Computed properties of Sc2TiC2 (C2/c)

Sc2TiC2 was built from Sc2VC2 (C2/c; itself a constructed crystal) by replacing V by Ti.

Method
The DFT code relaxed the cell in r2SCAN, with the DFT code's soft PAW datasets, plane waves to 500 eV, Gaussian smearing of 0.1 eV. A copy was also relaxed with the hybrid HSE06, PBEsol and the machine-learned potential MACE-MPA-0.

Computing times, on virtual CPUs of a shared AMD EPYC server
Method | k-points | One run
r2SCAN | 8×8×7 | 2.3 min on 1 CPU
PBEsol | 8×8×7 | 81 s on 1 CPU
r2SCAN+SOC | 8×8×7 | 2.2 min on 2 CPUs
HSE06 | 8×8×7 | 71 s on 8 CPUs
MACE-MPA-0 | n/a | under 1 s on 1 CPU
PBEsol+DMFT (w2dynamics) | 6×8×8 | not given
One run is the wall time to compute the 10-atom cell from scratch, at fixed geometry with those k-points, plus any analysis of its bands, orbitals and charges, which differs between methods. DMFT's k-points and times are for primitive cells, which can have fewer atoms, and one run covers its bands and all the iterations of its loop.

The formation energy's elemental references include diamond-cubic C. HSE06 tends to make a metal's bands too wide and its moments too large, so a GGA is often nearer to measurement. The density of states is a broadened average over interpolated bands, and can be 20% or more from the value at the Fermi level itself.

Properties
Property | r2SCAN | HSE06 | PBEsol | MACE-MPA-0
Formation energy (eV/atom) | −0.773 | −0.746 | −0.634 | −0.632
Volume per atom (Å³) | 14.43 | 14.29 | 14.03 | 14.34
Bulk modulus (GPa) | n/a | n/a | 131 | 119
Density of states at E_F (states/eV per atom) | 0.47 | 0.20 | 0.62 | n/a
Shear modulus (GPa) | n/a | n/a | 99 | 80
Debye temperature from elasticity (K) | n/a | n/a | 692 | 625
Highest phonon at Γ (cm⁻¹) | n/a | n/a | 635 | 584

It has no band gap in r2SCAN, and the states at the Fermi level are mainly Sc d and Ti d. It has none in HSE06 either. Dynamical mean-field theory (PBEsol+DMFT in w2dynamics; U = 3.7 eV and J = 0.57 eV on Ti d) describes the paramagnet at 600 K. Such results depend on U and J. The paramagnet is a Fermi liquid. It has a mass enhancement of 1.0 and no large unscreened d moment.

Stability
At 0 K, r2SCAN finds no imaginary vibration in a supercell of 80 atoms.

Structure
The crystal is monoclinic (C2/c). Its primitive cell in POSCAR format:
Sc2TiC2
1.0
2.7732 -4.9382 -0.0274
2.7732 4.9382 -0.0274
-1.6578 0 5.2833
C Sc Ti
4 4 2
Direct
0.8128 0.6516 0.0017
0.1872 0.3484 0.9983
0.3484 0.1872 0.4983
0.6516 0.8128 0.5017
0.9248 0.0752 0.25
0.0752 0.9248 0.75
0.2461 0.7539 0.25
0.7539 0.2461 0.75
0.5546 0.4454 0.25
0.4454 0.5546 0.75